Relaxed structures: Fd-3m C(100) on R-3c TeO3(01-12)

4 cells of C(100) on 1 of TeO3(01-12), with [01-1] along [2-1-10]; the film is strained by +2.9% and −3.0% in the plane and +0.1% along its normal. The learned potential PET-MAD placed the film on the substrate, for up to three pairs of terminations. DFT then relaxed up to 6 Å on each side of the interface, with the rest of the substrate held and the rest of the film rigid, and the same atoms of each slab alone.

The interface (C64H8O36Te12), relaxed in r2SCAN+rVV10:
120
Lattice="4.883 0 0 0 5.1811 0 0 0 50.4" pbc="T T F"
O 1.808 4.127 6.825
O 3.468 2.418 7.996
O 4.136 5.045 8.098
Te 2.454 4.055 8.499
Te 4.869 1.45 8.848
O 1.648 0.573 9.133
O 0.911 3.06 9.228
O 3.135 3.898 10.366
O 4.087 1.294 10.532
O 1.568 2.102 11.708
O 0.856 4.711 11.691
Te 2.444 3.747 12.201
Te 0.004 1.151 12.28
O 3.319 0.186 12.756
O 4.005 2.777 12.756
O 0.686 1.013 14.031
O 1.755 3.604 14.031
O 3.319 1.84 15.306
O 4.005 4.431 15.306
Te 0 0.869 15.805
Te 2.442 3.459 15.805
O 0.877 2.487 16.304
O 1.564 5.078 16.304
O 4.196 0.724 17.579
O 3.128 3.314 17.579
O 1.564 1.551 18.854
O 0.877 4.141 18.854
Te 0 0.579 19.353
Te 2.442 3.17 19.353
O 4.005 2.198 19.852
O 3.319 4.788 19.852
O 0.686 0.434 21.127
O 1.755 3.025 21.127
O 3.319 1.261 22.402
O 4.005 3.852 22.402
Te 0.001 0.291 22.892
Te 2.448 2.88 22.934
O 0.865 1.919 23.404
O 1.572 4.514 23.401
O 4.156 0.141 24.647
O 3.136 2.756 24.745
O 1.652 0.879 25.83
O 0.877 3.53 25.853
Te 0.065 5.145 26.361
Te 2.419 2.539 26.53
O 4.171 1.585 26.949
O 3.466 4.178 27.112
O 1.004 4.889 28.109
C 0.949 0.373 29.285
C 0.975 2.017 29.343
C 3.386 0.523 29.493
C 3.391 1.92 29.465
C 2.158 0.019 30.139
C 4.623 0.028 30.136
C 2.164 2.429 30.106
C 4.639 2.441 30.067
C 2.179 3.811 30.919
C 4.623 3.816 30.91
C 2.151 1.213 31.159
C 4.644 1.216 31.153
C 0.96 3.811 31.856
C 3.402 3.81 31.851
C 0.955 1.226 32.015
C 3.398 1.229 31.985
C 0.955 2.531 32.822
C 3.399 2.531 32.812
C 0.956 5.093 32.822
C 3.401 5.097 32.812
C 2.178 2.518 33.709
C 4.619 2.518 33.709
C 2.178 5.108 33.709
C 4.619 5.108 33.709
C 2.178 1.223 34.599
C 4.62 1.223 34.599
C 2.178 3.813 34.599
C 4.62 3.813 34.599
C 0.957 1.223 35.49
C 3.399 1.223 35.49
C 0.957 3.813 35.49
C 3.399 3.813 35.49
C 0.958 2.518 36.379
C 3.399 2.518 36.379
C 0.958 5.109 36.379
C 3.399 5.109 36.379
C 2.178 2.518 37.271
C 4.619 2.518 37.271
C 2.178 5.108 37.271
C 4.619 5.108 37.271
C 2.178 1.223 38.16
C 4.62 1.223 38.16
C 2.178 3.813 38.16
C 4.62 3.813 38.16
C 0.957 1.222 39.047
C 3.398 1.222 39.047
C 0.957 3.813 39.047
C 3.398 3.813 39.047
C 0.957 2.517 39.934
C 3.399 2.517 39.934
C 0.957 5.108 39.934
C 3.399 5.108 39.934
C 2.178 2.515 40.821
C 4.619 2.515 40.821
C 2.178 5.105 40.821
C 4.619 5.105 40.821
C 2.179 1.216 41.717
C 4.62 1.216 41.717
C 2.179 3.806 41.717
C 4.62 3.806 41.717
C 0.959 1.369 42.562
C 3.4 1.369 42.562
C 0.959 3.96 42.562
C 3.4 3.96 42.562
H 0.952 2.365 42.857
H 3.394 2.365 42.857
H 0.952 4.956 42.857
H 3.394 4.956 42.857
H 0.965 0.913 43.549
H 3.407 0.913 43.549
H 0.965 3.504 43.549
H 3.407 3.504 43.549

The strained slab of Fd-3m C(100) alone (C64H8), relaxed in r2SCAN+rVV10:
72
Lattice="4.883 0 0 0 5.1811 0 0 0 28" pbc="T T F"
C 0.985 0.522 6.914
C 3.427 0.522 6.914
C 0.987 1.903 6.916
C 3.428 1.903 6.917
C 2.206 0.029 7.598
C 4.647 0.029 7.597
C 2.207 2.399 7.598
C 4.649 2.399 7.599
C 2.208 3.805 8.389
C 4.65 3.805 8.389
C 2.211 1.214 8.675
C 4.651 1.214 8.675
C 0.988 3.804 9.338
C 3.429 3.804 9.338
C 0.989 1.211 9.509
C 3.431 1.211 9.51
C 0.989 2.522 10.316
C 3.431 2.522 10.316
C 0.989 5.084 10.319
C 3.431 5.083 10.319
C 2.21 2.506 11.209
C 4.651 2.506 11.209
C 2.21 5.096 11.209
C 4.651 5.096 11.209
C 2.21 1.211 12.098
C 4.652 1.211 12.098
C 2.21 3.801 12.098
C 4.652 3.801 12.098
C 0.989 1.211 12.99
C 3.431 1.211 12.99
C 0.989 3.801 12.99
C 3.431 3.801 12.99
C 0.99 2.506 13.879
C 3.431 2.506 13.879
C 0.99 5.096 13.879
C 3.431 5.096 13.879
C 2.21 2.506 14.77
C 4.651 2.506 14.77
C 2.21 5.096 14.77
C 4.651 5.096 14.77
C 2.21 1.211 15.659
C 4.652 1.211 15.659
C 2.21 3.801 15.659
C 4.652 3.801 15.659
C 0.989 1.21 16.547
C 3.43 1.21 16.547
C 0.989 3.801 16.547
C 3.43 3.801 16.547
C 0.989 2.505 17.433
C 3.431 2.505 17.433
C 0.989 5.096 17.433
C 3.431 5.096 17.433
C 2.21 2.503 18.32
C 4.651 2.503 18.32
C 2.21 5.093 18.32
C 4.651 5.093 18.32
C 2.211 1.204 19.216
C 4.652 1.204 19.216
C 2.211 3.794 19.216
C 4.652 3.794 19.216
C 0.991 1.357 20.061
C 3.432 1.357 20.061
C 0.991 3.948 20.061
C 3.432 3.948 20.061
H 0.984 2.353 20.357
H 3.426 2.353 20.357
H 0.984 4.944 20.357
H 3.426 4.944 20.357
H 0.997 0.901 21.049
H 3.439 0.901 21.049
H 0.997 3.492 21.049
H 3.439 3.492 21.049
